Relaxed point defects in RuC4O4 (Ibam)

Each is one defect in a periodic cell, named by the atoms that it adds and removes. Nearby atoms may have rearranged, and its site needn't be the most stable one. Unless it was free, the lattice is the bulk crystal's, which may come from another functional.

Ru in place of one O atom (C40O39Ru11, charge +3, atomic moments summing to 0.7 μB), loosely relaxed in r2SCAN+rVV10:
90
Lattice="-3.384 6.9877 -8.5893 -3.384 -6.9877 -8.5893 -10.152 6.9877 2.8631" pbc="T T T"
C -5.892 -1.714 -14.457
O -14.196 5.652 -14.49
Ru -6.71 0.045 -14.273
O -11.269 4.103 -14.313
C -7.563 1.803 -14.197
O -8.084 2.822 -14.146
O -12.894 5.702 -11.769
C -11.857 6.169 -11.613
C -15.129 7.887 -11.599
C -7.133 -1.879 -11.54
C -5.55 1.688 -11.453
O -12.237 2.809 -11.469
O -5.24 2.788 -11.465
Ru -6.232 -0.151 -11.42
C -8.006 0.634 -11.356
O -9.06 1.088 -11.371
O -8.855 4.136 -11.406
C -9.304 5.191 -11.415
Ru -10.097 6.975 -11.44
O -4.568 -4.081 -11
O -13.629 5.381 -9.025
O -12.865 8.304 -8.958
O -11.142 4.03 -8.842
C -11.86 7.765 -8.804
C -11.801 0.808 -8.703
O -10.716 1.179 -8.74
O -4.723 4.31 -8.727
C -10.804 5.123 -8.743
C -4.226 5.34 -8.652
C -14.622 5.971 -8.707
Ru -3.387 -6.866 -8.583
C -8.321 -0.894 -8.575
Ru -6.621 0.085 -8.575
Ru -10.134 6.936 -8.567
C -5.512 -1.523 -8.464
O -9.34 -1.415 -8.535
C -7.608 1.78 -8.541
O -8.149 2.787 -8.461
O -7.299 5.699 -8.487
C -8.351 6.156 -8.479
C -9.349 8.724 -8.505
C -5.009 1.102 -8.265
O -4.987 -2.543 -8.113
O -4.063 1.694 -8.002
Ru -13.915 4.976 -6.918
C -12.735 6.039 -6.281
O -12.567 3.026 -5.983
O -11.709 9.817 -5.895
C -11.804 -0.767 -5.829
C -8.503 0.761 -5.762
O -9.55 1.228 -5.809
C -12.848 1.906 -5.845
Ru -10.969 6.809 -5.799
C -11.524 8.687 -5.842
C -7.455 -1.823 -5.725
Ru -6.716 -0.01 -5.707
O -9.583 4.052 -5.721
C -10.159 5.042 -5.748
O -6.144 5.733 -5.712
C -5.1 6.203 -5.687
C -9.169 7.509 -5.683
O -8.097 7.93 -5.679
C -4.943 -0.78 -5.569
O -3.902 -1.26 -5.497
C -5.996 1.793 -5.539
O -2.808 1.472 -5.377
O -5.589 2.86 -5.435
O -10.728 1.415 -3.129
O -12.18 11.224 -3.104
O -4.355 4.14 -3.013
C -7.517 1.764 -2.874
O -7.986 2.811 -2.907
C -11.088 5.266 -2.871
C -8.488 6.182 -2.917
Ru -10.258 7.028 -2.931
C -9.388 8.784 -2.917
O -2.804 -1.359 -2.775
C -1.81 -0.788 -2.831
O -11.546 4.216 -2.823
O -7.443 5.718 -2.847
C -4.967 0.82 -2.683
C -11.969 7.914 -2.707
O -3.944 1.329 -2.557
O -8.924 4.24 -0.042
C -9.41 5.278 -0.048
Ru -10.219 7.067 -0.034
O -5.483 2.776 0.079
C -1.755 0.943 0.185
C -10.951 8.821 0.21
O -2.773 1.461 0.312

Ru in place of one O atom (C40O39Ru11, charge -1, atomic moments summing to 0.9 μB), loosely relaxed in r2SCAN+rVV10:
90
Lattice="-3.384 6.9877 -8.5893 -3.384 -6.9877 -8.5893 -10.152 6.9877 2.8631" pbc="T T T"
O -11.362 4.181 -14.526
C -6.013 -1.776 -14.369
Ru -6.835 -0.02 -14.339
C -7.664 1.731 -14.288
O -8.153 2.774 -14.256
O -12.962 5.61 -11.699
O -4.643 -4.222 -11.585
C -4.971 -0.844 -11.57
C -11.926 6.104 -11.592
Ru -6.698 0.005 -11.48
O -12.235 2.747 -11.536
Ru -10.188 6.94 -11.462
C -7.488 -1.762 -11.365
C -8.462 0.803 -11.403
O -9.516 1.265 -11.367
C -5.904 1.772 -11.401
O -5.444 2.828 -11.359
O -8.868 4.146 -11.384
C -9.359 5.187 -11.412
C -15.239 7.791 -11.423
O -14.193 8.273 -11.369
O -14.115 5.588 -8.788
Ru -3.44 -6.893 -8.603
O -5.422 -2.642 -8.618
O -9.084 -1.384 -8.627
C -5.192 -1.412 -8.613
C -8.076 -0.82 -8.614
Ru -6.463 0.244 -8.606
C -11.763 0.729 -8.576
C -4.812 1.23 -8.581
O -3.805 1.789 -8.557
C -7.509 1.854 -8.565
O -11.488 4.068 -8.616
C -11.038 5.13 -8.603
Ru -10.257 6.903 -8.597
C -9.47 8.676 -8.608
O -10.699 1.168 -8.546
O -8.125 2.835 -8.523
O -4.871 4.337 -8.503
C -4.314 5.341 -8.54
C -8.489 6.136 -8.5
C -11.998 7.743 -8.527
O -13.013 8.286 -8.49
O -7.42 5.712 -8.428
C -7.496 -1.764 -5.871
O -10.818 -1.258 -5.907
C -11.85 -0.757 -5.823
O -2.788 1.293 -5.812
C -5.877 1.754 -5.753
O -5.398 2.803 -5.754
O -11.369 9.92 -5.764
C -4.965 -0.855 -5.66
Ru -6.69 -0.003 -5.737
C -8.449 0.81 -5.725
O -9.499 1.284 -5.687
C -12.827 1.84 -5.703
O -12.436 2.941 -5.681
O -9.181 4.15 -5.71
Ru -13.438 4.983 -5.722
C -9.619 5.217 -5.722
C -12.155 6.138 -5.726
C -5.188 6.113 -5.662
Ru -10.33 7.013 -5.724
C -8.546 7.766 -5.743
O -7.476 8.205 -5.748
C -11.044 8.813 -5.749
O -3.952 -1.407 -5.598
O -6.208 5.583 -5.6
C -5.062 0.793 -2.898
O -4.026 1.299 -2.941
O -11.452 4.132 -2.92
C -10.978 5.183 -2.899
O -7.385 5.595 -2.874
C -8.42 6.1 -2.881
Ru -10.164 6.938 -2.862
C -11.908 7.773 -2.924
C -9.34 8.693 -2.91
O -12.297 11.155 -2.929
O -2.798 -1.35 -2.783
C -1.756 -0.861 -2.829
C -7.634 1.702 -2.827
O -8.125 2.744 -2.802
O -4.574 4.177 -2.72
C -1.806 0.931 -0.052
O -2.845 1.422 -0.09
O -8.819 4.147 -0.084
C -10.943 8.702 -0.084
O -5.622 2.74 -0.03
C -9.332 5.177 -0.045
Ru -10.152 6.935 0.001

C in place of one O atom (C41O39Ru10, charge -2), relaxed in r2SCAN+rVV10:
90
Lattice="-3.384 6.9877 -8.5893 -3.384 -6.9877 -8.5893 -10.152 6.9877 2.8631" pbc="T T T"
C -7.62 1.761 -14.476
O -8.155 2.779 -14.515
C -5.958 -1.737 -14.397
O -11.438 4.194 -14.374
Ru -6.782 0.004 -14.323
C -15.222 6.228 -14.333
C -5.023 -0.808 -11.557
O -12.887 5.592 -11.557
C -15.172 7.831 -11.593
O -14.102 8.253 -11.571
C -7.575 -1.726 -11.47
C -8.501 0.86 -11.499
O -9.539 1.363 -11.532
C -5.948 1.786 -11.5
O -5.473 2.834 -11.541
O -8.804 4.195 -11.474
C -9.296 5.237 -11.462
C -11.867 6.122 -11.519
Ru -6.761 0.028 -11.432
O -12.209 2.779 -11.376
O -4.681 -4.182 -11.268
O -11.466 4.163 -8.75
O -14.144 5.672 -8.79
O -5.551 -2.762 -8.672
O -8.118 2.855 -8.656
C -11.004 5.211 -8.67
C -5.975 -1.696 -8.635
O -9.508 -1.352 -8.64
C -8.5 -0.796 -8.606
Ru -6.776 0.078 -8.575
C -5.036 0.925 -8.576
O -4.003 1.433 -8.563
C -7.612 1.821 -8.615
O -4.868 4.089 -8.626
C -4.333 5.126 -8.606
Ru -3.511 6.835 -8.59
Ru -10.196 6.985 -8.602
C -11.937 7.817 -8.561
C -9.377 8.735 -8.556
C -11.771 0.839 -8.467
O -10.715 1.295 -8.473
O -7.412 5.66 -8.498
C -8.449 6.157 -8.537
O -12.968 8.332 -8.534
C -7.523 -1.771 -5.765
O -10.725 -1.083 -5.763
O -6.154 5.63 -5.761
O -13.141 5.815 -5.764
O -3.886 -1.413 -5.701
C -4.919 -0.903 -5.721
Ru -6.647 -0.043 -5.724
C -8.37 0.858 -5.738
O -9.359 1.436 -5.749
C -12.746 1.737 -5.707
C -5.825 1.712 -5.704
O -5.363 2.766 -5.687
C -12.167 2.852 -5.692
O -8.78 4.147 -5.656
C -9.395 5.117 -5.696
C -12.031 6.108 -5.747
C -5.123 6.148 -5.744
Ru -10.234 6.876 -5.746
C -8.498 7.71 -5.705
O -7.478 8.248 -5.675
C -10.987 8.656 -5.685
O -2.754 1.303 -5.601
O -11.388 9.736 -5.648
O -12.24 11.193 -2.995
Ru -6.75 -0.004 -2.869
O -4.675 4.215 -2.915
Ru -10.123 6.972 -2.888
O -2.787 -1.283 -2.764
C -1.735 -0.807 -2.811
C -5.019 0.856 -2.826
O -3.997 1.386 -2.801
C -7.585 1.745 -2.829
O -8.066 2.79 -2.787
C -10.911 5.194 -2.769
O -7.338 5.65 -2.824
C -8.379 6.149 -2.85
C -11.867 7.791 -2.799
C -9.315 8.723 -2.83
O -11.351 4.14 -2.647
C -1.781 0.811 0.009
O -2.774 1.41 0.017
Ru -10.144 6.987 0.003
O -5.505 2.791 0.057
O -8.831 4.199 0.098
C -9.324 5.243 0.055
C -10.948 8.758 0.145

C in place of one O atom (C41O39Ru10, charge -1, atomic moments summing to 0.6 μB), relaxed in r2SCAN+rVV10:
90
Lattice="-3.384 6.9877 -8.5893 -3.384 -6.9877 -8.5893 -10.152 6.9877 2.8631" pbc="T T T"
C -5.957 -1.762 -14.367
C -7.604 1.751 -14.373
O -8.12 2.779 -14.382
O -11.429 4.182 -14.366
Ru -6.775 -0.009 -14.321
O -14.118 5.792 -14.349
C -15.201 6.192 -14.334
C -7.583 -1.739 -11.454
C -5.025 -0.816 -11.526
Ru -6.768 0.02 -11.45
C -8.512 0.851 -11.472
O -9.551 1.351 -11.485
C -5.95 1.778 -11.462
O -5.466 2.822 -11.468
O -8.808 4.185 -11.458
C -9.299 5.227 -11.456
O -12.897 5.601 -11.545
C -11.871 6.121 -11.511
C -15.17 7.806 -11.497
O -14.115 8.264 -11.478
O -4.68 -4.178 -11.4
O -12.224 2.773 -11.419
O -5.526 -2.764 -8.659
O -11.475 4.172 -8.73
C -11 5.215 -8.659
O -14.145 5.665 -8.732
C -5.966 -1.703 -8.63
O -9.525 -1.339 -8.626
C -8.506 -0.801 -8.603
Ru -6.777 0.064 -8.588
C -5.042 0.924 -8.567
C -7.613 1.812 -8.595
O -8.112 2.85 -8.611
O -4.823 4.133 -8.606
C -4.293 5.164 -8.599
C -8.436 6.158 -8.55
Ru -3.457 6.903 -8.591
Ru -10.187 6.984 -8.594
C -11.929 7.817 -8.558
C -9.369 8.739 -8.571
C -11.775 0.84 -8.541
O -10.73 1.322 -8.549
O -4.018 1.449 -8.542
O -7.396 5.668 -8.519
O -12.961 8.329 -8.526
C -7.526 -1.778 -5.762
O -13.094 5.843 -5.788
C -11.998 6.184 -5.756
O -3.902 -1.406 -5.719
C -4.934 -0.894 -5.733
Ru -6.667 -0.04 -5.731
C -8.4 0.835 -5.733
O -2.765 1.301 -5.677
O -9.41 1.379 -5.735
C -12.771 1.737 -5.727
C -5.85 1.719 -5.698
O -5.382 2.77 -5.672
C -12.201 2.885 -5.7
O -8.827 4.162 -5.686
C -9.387 5.165 -5.708
O -6.157 5.617 -5.749
C -5.128 6.134 -5.738
Ru -10.202 6.935 -5.732
C -8.452 7.748 -5.716
O -7.421 8.263 -5.701
C -10.961 8.714 -5.697
O -11.39 9.783 -5.673
O -12.243 11.167 -2.952
Ru -6.75 -0.012 -2.869
O -4.679 4.202 -2.87
O -7.346 5.641 -2.872
C -8.388 6.134 -2.872
Ru -10.135 6.959 -2.869
O -2.78 -1.307 -2.795
C -1.736 -0.818 -2.824
C -5.015 0.842 -2.84
O -3.988 1.364 -2.823
C -7.584 1.741 -2.832
O -8.071 2.783 -2.794
C -10.934 5.186 -2.787
C -11.881 7.784 -2.839
C -9.323 8.715 -2.846
O -11.39 4.136 -2.696
C -1.769 0.828 0.007
O -2.777 1.391 0.016
O -5.502 2.796 0.031
O -8.841 4.192 0.047
C -9.326 5.237 0.027
Ru -10.143 6.991 0.002
C -10.954 8.759 0.048

O in place of one Ru atom (C40O41Ru9, charge -1, atomic moments summing to 0.7 μB), relaxed in r2SCAN+rVV10:
90
Lattice="-3.384 6.9877 -8.5893 -3.384 -6.9877 -8.5893 -10.152 6.9877 2.8631" pbc="T T T"
C -5.936 -1.576 -14.35
O -8.03 2.981 -14.384
C -7.523 1.947 -14.304
O -11.308 4.244 -14.333
C -14.962 5.722 -14.348
Ru -6.705 0.193 -14.191
C -7.585 -1.676 -11.489
O -9.552 1.42 -11.461
O -5.489 2.882 -11.538
O -8.783 4.255 -11.513
C -9.278 5.294 -11.491
O -12.881 5.682 -11.476
C -11.851 6.197 -11.477
O -14.019 8.388 -11.485
O -4.647 -4.025 -11.434
C -5.025 -0.735 -11.423
Ru -6.775 0.079 -11.362
C -8.519 0.911 -11.419
C -5.966 1.838 -11.439
O -12.188 2.871 -11.422
C -15.088 7.953 -11.421
O -5.585 -2.941 -8.652
O -9.612 -1.481 -8.665
C -6.047 -1.887 -8.596
C -8.587 -0.959 -8.595
C -5.064 0.627 -8.557
O -3.982 1.024 -8.569
C -7.707 1.614 -8.57
O -8.263 2.62 -8.601
O -5.543 3.335 -8.601
O -11.558 4.184 -8.616
C -4.973 4.353 -8.59
C -11.074 5.229 -8.629
O -7.534 5.443 -8.585
O -4.398 5.367 -8.579
O -14.128 5.775 -8.609
C -8.519 6.038 -8.608
Ru -10.212 6.968 -8.635
C -11.923 7.871 -8.59
O -6.237 7.996 -8.581
O -12.936 8.418 -8.554
C -9.312 8.684 -8.597
Ru -6.844 -0.128 -8.532
C -11.781 0.868 -8.532
O -10.706 1.274 -8.403
O -6.059 5.816 -5.976
O -10.441 -1.191 -5.775
C -11.829 6.064 -5.752
C -5.047 6.354 -5.822
Ru -10.116 6.97 -5.799
C -8.403 7.867 -5.756
C -7.454 -1.692 -5.732
O -3.85 -1.223 -5.695
C -4.899 -0.745 -5.707
Ru -6.648 0.07 -5.706
C -8.381 0.937 -5.69
O -9.383 1.5 -5.67
O -2.711 1.454 -5.676
C -12.357 1.617 -5.697
C -5.845 1.835 -5.701
O -12.289 2.757 -5.679
O -5.378 2.887 -5.664
O -8.658 4.249 -5.689
C -9.211 5.258 -5.739
O -12.841 5.516 -5.722
O -7.387 8.408 -5.709
C -10.997 8.693 -5.741
O -11.514 9.722 -5.695
O -4.679 4.267 -2.977
Ru -10.107 7.061 -2.971
O -12.279 11.329 -2.982
Ru -6.727 0.057 -2.876
C -10.918 5.304 -2.857
O -7.329 5.72 -2.886
C -8.366 6.225 -2.912
C -11.84 7.914 -2.879
C -9.286 8.814 -2.892
C -1.753 -0.668 -2.779
C -4.994 0.919 -2.847
O -3.978 1.46 -2.834
C -7.542 1.816 -2.833
O -8.011 2.867 -2.798
O -11.387 4.254 -2.786
O -2.769 -1.198 -2.61
Ru -10.17 7.122 -0.148
C -1.719 1.147 -0.001
O -5.383 2.712 0.018
C -9.428 5.343 0.012
C -10.943 8.899 -0.043
O -9.012 4.269 0.101

O in place of one C atom (C39O41Ru10, charge -2), loosely relaxed in r2SCAN+rVV10:
90
Lattice="-3.384 6.9877 -8.5893 -3.384 -6.9877 -8.5893 -10.152 6.9877 2.8631" pbc="T T T"
C -5.74 -1.757 -14.392
Ru -6.544 -0.002 -14.321
C -7.392 1.738 -14.27
O -11.626 3.815 -14.312
O -7.905 2.769 -14.234
C -14.982 7.863 -11.577
C -7.561 -1.756 -11.523
C -8.465 0.827 -11.466
O -9.501 1.334 -11.472
O -8.884 4.183 -11.491
C -9.379 5.223 -11.459
C -11.935 6.124 -11.454
C -4.988 -0.853 -11.41
Ru -6.725 -0.014 -11.444
C -5.897 1.733 -11.379
O -12.958 5.594 -11.433
Ru -10.2 6.976 -11.418
O -4.719 -4.168 -11.318
O -12.236 2.791 -11.306
O -5.406 2.775 -11.331
O -9.669 -1.53 -8.728
O -10.785 1.34 -8.748
C -8.67 -0.966 -8.64
Ru -6.957 -0.061 -8.571
C -11.805 0.832 -8.602
O -11.431 4.184 -8.603
C -10.921 5.216 -8.578
C -3.735 5.367 -8.578
O -7.314 5.556 -8.592
C -8.336 6.085 -8.576
Ru -10.068 6.957 -8.562
C -11.805 7.801 -8.563
O -12.852 8.285 -8.563
C -9.183 8.678 -8.641
O -5.537 -2.799 -8.478
C -6.078 -1.783 -8.517
C -5.253 0.836 -8.46
C -7.79 1.695 -8.513
O -8.212 2.765 -8.505
O -4.175 4.299 -8.532
O -14.1 5.634 -8.532
O -4.242 1.39 -8.414
O -11.377 -0.523 -6.471
O -9.631 1.469 -6.068
O -5.91 5.593 -5.887
Ru -13.234 0.198 -5.775
C -9.218 0.348 -5.818
C -4.887 6.123 -5.828
C -7.835 -2.089 -5.702
O -4.219 -1.209 -5.716
C -5.326 -0.857 -5.699
O -10.074 -0.726 -5.746
Ru -7.143 -0.292 -5.685
O -2.836 1.396 -5.743
C -6.622 1.564 -5.699
C -12.509 2 -5.738
O -6.276 2.666 -5.714
O -12.152 3.095 -5.665
O -8.866 4.251 -5.67
C -9.372 5.282 -5.689
O -12.993 5.867 -5.696
C -11.931 6.313 -5.702
Ru -10.149 7.063 -5.722
C -8.345 7.765 -5.674
C -10.886 8.86 -5.725
O -11.334 9.92 -5.732
O -7.258 8.142 -5.642
C -5.08 0.825 -2.952
O -4.045 1.332 -3.007
O -10.587 1.426 -3.042
O -4.685 4.198 -2.986
O -12.079 11.149 -2.969
C -7.606 1.76 -2.85
O -8.029 2.831 -2.851
O -7.426 5.696 -2.946
C -8.472 6.178 -2.892
Ru -10.217 7.013 -2.865
C -11.959 7.867 -2.866
O -2.81 -1.334 -2.788
C -1.779 -0.812 -2.798
C -11.069 5.273 -2.758
C -9.369 8.751 -2.776
O -11.583 4.245 -2.682
O -5.251 2.702 -0.12
Ru -10.201 7.01 0.018
C -1.429 0.816 0.111
O -2.533 1.192 0.142
O -8.971 4.168 0.12
C -9.394 5.238 0.111
C -10.999 8.763 0.083

O in place of one C atom (C39O41Ru10, charge -1, atomic moments summing to 0.8 μB), relaxed in r2SCAN+rVV10:
90
Lattice="-3.384 6.9877 -8.5893 -3.384 -6.9877 -8.5893 -10.152 6.9877 2.8631" pbc="T T T"
C -5.82 -1.719 -14.362
Ru -6.642 0.039 -14.368
O -14.728 5.972 -14.398
C -7.484 1.791 -14.293
O -11.408 3.82 -14.342
O -7.98 2.827 -14.237
O -9.543 1.331 -11.551
C -7.593 -1.749 -11.491
Ru -6.759 0.002 -11.488
C -8.504 0.835 -11.522
O -12.238 2.797 -11.476
O -8.897 4.185 -11.53
C -9.404 5.22 -11.494
C -15.057 7.875 -11.479
O -14.028 8.39 -11.463
O -4.731 -4.158 -11.418
C -5.019 -0.836 -11.392
C -5.931 1.751 -11.385
Ru -10.233 6.968 -11.423
O -5.439 2.79 -11.315
C -11.967 6.118 -11.335
O -12.988 5.597 -11.229
O -10.766 1.349 -8.883
C -11.792 0.864 -8.71
C -6.068 -1.749 -8.555
O -9.675 -1.437 -8.567
C -8.657 -0.899 -8.576
Ru -6.935 -0.018 -8.601
C -7.76 1.741 -8.553
O -11.419 4.186 -8.601
O -4.332 4.34 -8.595
C -10.916 5.221 -8.575
C -3.745 5.33 -8.603
O -7.278 5.671 -8.61
C -8.327 6.145 -8.589
Ru -10.08 6.97 -8.551
C -9.214 8.702 -8.641
O -5.539 -2.772 -8.517
C -5.218 0.863 -8.474
O -8.192 2.807 -8.534
O -14.137 5.648 -8.464
C -11.823 7.807 -8.542
O -12.866 8.298 -8.529
O -4.2 1.4 -8.401
O -9.792 1.312 -6.198
C -9.212 0.309 -5.829
O -5.995 5.592 -5.809
C -4.985 6.144 -5.807
O -7.292 8.119 -5.797
C -7.7 -2.059 -5.726
O -4.194 -1.122 -5.723
C -5.296 -0.757 -5.719
Ru -7.117 -0.218 -5.716
Ru -13.025 0.09 -5.737
O -2.813 1.441 -5.725
C -6.617 1.645 -5.71
C -12.292 1.891 -5.714
O -6.252 2.741 -5.708
O -12.024 3.01 -5.676
O -8.941 4.167 -5.688
C -9.41 5.215 -5.69
O -13.005 5.788 -5.704
C -11.948 6.245 -5.7
Ru -10.168 7.005 -5.689
C -8.372 7.725 -5.75
C -10.924 8.793 -5.717
O -11.392 9.843 -5.734
O -9.924 -0.849 -5.499
O -4.07 1.314 -2.981
C -5.11 0.816 -2.94
C -7.649 1.746 -2.894
O -8.084 2.812 -2.916
O -4.71 4.202 -2.904
O -7.439 5.675 -2.937
C -8.481 6.165 -2.886
C -9.365 8.754 -2.868
O -12.143 11.196 -2.893
O -2.775 -1.321 -2.838
C -1.749 -0.799 -2.803
O -11.607 4.251 -2.766
C -11.086 5.277 -2.794
Ru -10.217 7.013 -2.825
C -11.95 7.89 -2.843
O -5.283 2.726 -0.117
C -1.216 0.829 0.015
O -2.296 1.254 0.035
O -8.927 4.196 0.005
C -9.358 5.26 0.036
Ru -10.158 7.033 0.045
C -10.989 8.786 0.042

O in place of one C atom (C39O41Ru10, charge +1, atomic moments summing to 1 μB), loosely relaxed in r2SCAN+rVV10:
90
Lattice="-3.384 6.9877 -8.5893 -3.384 -6.9877 -8.5893 -10.152 6.9877 2.8631" pbc="T T T"
Ru -6.845 0.061 -14.385
C -5.991 -1.684 -14.34
C -7.678 1.823 -14.277
O -11.393 4.154 -14.321
O -14.089 5.211 -14.313
O -8.157 2.862 -14.204
O -4.768 -4.117 -11.551
C -7.593 -1.753 -11.465
C -5.022 -0.81 -11.463
Ru -6.778 0.014 -11.505
O -12.249 2.813 -11.516
O -8.896 4.18 -11.465
C -9.366 5.23 -11.462
O -12.972 5.701 -11.463
C -11.926 6.182 -11.456
C -8.532 0.837 -11.442
O -9.57 1.329 -11.397
C -5.958 1.773 -11.411
C -15.248 7.88 -11.4
O -5.466 2.809 -11.341
O -14.21 8.365 -11.313
O -10.832 1.346 -8.666
O -5.528 -2.852 -8.602
C -6.005 -1.806 -8.614
O -9.616 -1.354 -8.592
C -8.574 -0.867 -8.606
Ru -6.822 -0.039 -8.627
C -5.076 0.802 -8.585
C -11.876 0.874 -8.606
O -4.048 1.316 -8.553
C -7.64 1.723 -8.581
O -11.451 4.198 -8.611
O -4.452 4.207 -8.6
C -10.947 5.232 -8.597
C -3.893 5.208 -8.594
O -7.327 5.598 -8.605
O -14.133 5.69 -8.565
C -8.356 6.113 -8.591
Ru -10.093 6.974 -8.569
C -11.829 7.837 -8.571
O -12.859 8.35 -8.57
C -9.225 8.715 -8.572
O -8.123 2.766 -8.549
O -3.975 -1.306 -5.771
C -5.017 -0.817 -5.758
O -2.786 1.379 -5.757
O -12.975 5.666 -5.786
C -7.559 -1.776 -5.735
O -11.365 -0.697 -5.733
Ru -13.234 -0.015 -5.726
Ru -6.77 0 -5.75
C -8.518 0.836 -5.719
O -9.544 1.357 -5.705
C -12.565 1.819 -5.713
C -5.96 1.764 -5.732
O -5.476 2.808 -5.725
O -12.251 2.921 -5.705
O -8.858 4.162 -5.735
C -9.344 5.203 -5.716
O -6.204 5.627 -5.662
C -11.927 6.137 -5.745
C -5.194 6.168 -5.723
Ru -10.175 6.96 -5.682
C -8.43 7.804 -5.721
O -7.393 8.303 -5.745
C -11.046 8.693 -5.703
O -11.607 9.696 -5.704
O -2.84 -1.363 -2.964
C -1.833 -0.819 -2.884
Ru -6.785 0.01 -2.87
C -7.603 1.773 -2.85
O -11.479 4.201 -2.926
C -10.995 5.242 -2.874
O -7.393 5.656 -2.91
C -8.427 6.159 -2.863
C -11.913 7.848 -2.86
C -9.348 8.76 -2.877
O -12.255 11.26 -2.864
C -5.035 0.839 -2.85
O -3.996 1.337 -2.833
O -8.096 2.812 -2.842
O -4.691 4.192 -2.839
Ru -10.172 6.999 -2.807
C -1.42 0.693 0.002
O -2.493 1.123 0.008
O -5.313 2.749 0.013
O -8.905 4.264 -0.05
C -9.405 5.295 -0.002
C -11.069 8.814 -0.027
Ru -10.25 7.045 0.073
